Relaxed structures: Ge2CO2

Biaxial strain was applied to Ge2CO2 in the (001) plane. Positive strain is tensile. Indices refer to the conventional cell of the ordered crystal (I-4m2). The atoms and the rest of the lattice relaxed, so that the only stress is the imposed one.

Ge2CO2 (I-4m2), relaxed in PBE+D3 (Quantum ESPRESSO):
{"group": "I-4m2", "cell": {"a": 3.134, "c": 12.614}, "sites": [["C", "2b", 0, 0, 0.5], ["Ge", "4f", 0, 0.5, 0.591], ["O", "4e", 0, 0, 0.1651]]}

Ge2CO2 (I-4m2), relaxed in LDA (CP2K):
{"group": "I-4m2", "cell": {"a": 3.074, "c": 12.035}, "sites": [["C", "2b", 0, 0, 0.5], ["Ge", "4f", 0, 0.5, 0.5937], ["O", "4e", 0, 0, 0.1689]]}

Ge2CO2 (I-4m2), -1% biaxial strain in the (001) plane, relaxed in PBE+D3(BJ) (VASP):
{"group": "I-4m2", "cell": {"a": 3.1, "c": 12.591}, "sites": [["C", "2b", 0, 0, 0.5], ["Ge", "4f", 0, 0.5, 0.5919], ["O", "4e", 0, 0, 0.1672]]}

Ge2CO2 (I-4m2), -1% biaxial strain in the (001) plane, relaxed in PBE+D3 (Quantum ESPRESSO):
{"group": "I-4m2", "cell": {"a": 3.103, "c": 12.784}, "sites": [["C", "2b", 0, 0, 0.5], ["Ge", "4f", 0, 0.5, 0.5906], ["O", "4e", 0, 0, 0.1648]]}

Ge2CO2 (I-4m2), -1% biaxial strain in the (001) plane, relaxed in LDA (CP2K):
{"group": "I-4m2", "cell": {"a": 3.044, "c": 12.21}, "sites": [["C", "2b", 0, 0, 0.5], ["Ge", "4f", 0, 0.5, 0.5931], ["O", "4e", 0, 0, 0.1683]]}

Ge2CO2 (I-4m2), -2% biaxial strain in the (001) plane, relaxed in PBE+D3(BJ) (VASP):
{"group": "I-4m2", "cell": {"a": 3.068, "c": 12.769}, "sites": [["C", "2b", 0, 0, 0.5], ["Ge", "4f", 0, 0.5, 0.5914], ["O", "4e", 0, 0, 0.1667]]}

Ge2CO2 (I-4m2), -2% biaxial strain in the (001) plane, relaxed in PBE+D3 (Quantum ESPRESSO):
{"group": "I-4m2", "cell": {"a": 3.072, "c": 12.948}, "sites": [["C", "2b", 0, 0, 0.5], ["Ge", "4f", 0, 0.5, 0.5902], ["O", "4e", 0, 0, 0.1646]]}

Ge2CO2 (I-4m2), -2% biaxial strain in the (001) plane, relaxed in LDA (CP2K):
{"group": "I-4m2", "cell": {"a": 3.013, "c": 12.387}, "sites": [["C", "2b", 0, 0, 0.5], ["Ge", "4f", 0, 0.5, 0.5925], ["O", "4e", 0, 0, 0.1678]]}

Ge2CO2 (I-4m2), -3% biaxial strain in the (001) plane, relaxed in PBE+D3(BJ) (VASP):
{"group": "I-4m2", "cell": {"a": 3.037, "c": 12.954}, "sites": [["C", "2b", 0, 0, 0.5], ["Ge", "4f", 0, 0.5, 0.5908], ["O", "4e", 0, 0, 0.1662]]}

Ge2CO2 (I-4m2), -3% biaxial strain in the (001) plane, relaxed in PBE+D3 (Quantum ESPRESSO):
{"group": "I-4m2", "cell": {"a": 3.04, "c": 13.108}, "sites": [["C", "2b", 0, 0, 0.5], ["Ge", "4f", 0, 0.5, 0.5898], ["O", "4e", 0, 0, 0.1643]]}

Ge2CO2 (I-4m2), -3% biaxial strain in the (001) plane, relaxed in LDA (CP2K):
{"group": "I-4m2", "cell": {"a": 2.982, "c": 12.559}, "sites": [["C", "2b", 0, 0, 0.5], ["Ge", "4f", 0, 0.5, 0.5919], ["O", "4e", 0, 0, 0.1672]]}

Ge2CO2 (I-4m2), -3% biaxial strain in the (001) plane, other dimensions held, relaxed in PBE+D3(BJ) (VASP):
{"group": "I-4m2", "cell": {"a": 3.037, "c": 12.408}, "sites": [["C", "2b", 0, 0, 0.5], ["Ge", "4f", 0, 0.5, 0.5942], ["O", "4e", 0, 0, 0.1722]]}

Ge2CO2 (I-4m2), -3% biaxial strain in the (001) plane, other dimensions held, relaxed in PBE+D3 (Quantum ESPRESSO):
{"group": "I-4m2", "cell": {"a": 3.04, "c": 12.615}, "sites": [["C", "2b", 0, 0, 0.5], ["Ge", "4f", 0, 0.5, 0.5928], ["O", "4e", 0, 0, 0.1697]]}

Ge2CO2 (I-4m2), -3% biaxial strain in the (001) plane, other dimensions held, relaxed in LDA (CP2K):
{"group": "I-4m2", "cell": {"a": 2.982, "c": 12.03}, "sites": [["C", "2b", 0, 0, 0.5], ["Ge", "4f", 0, 0.5, 0.5954], ["O", "4e", 0, 0, 0.1733]]}
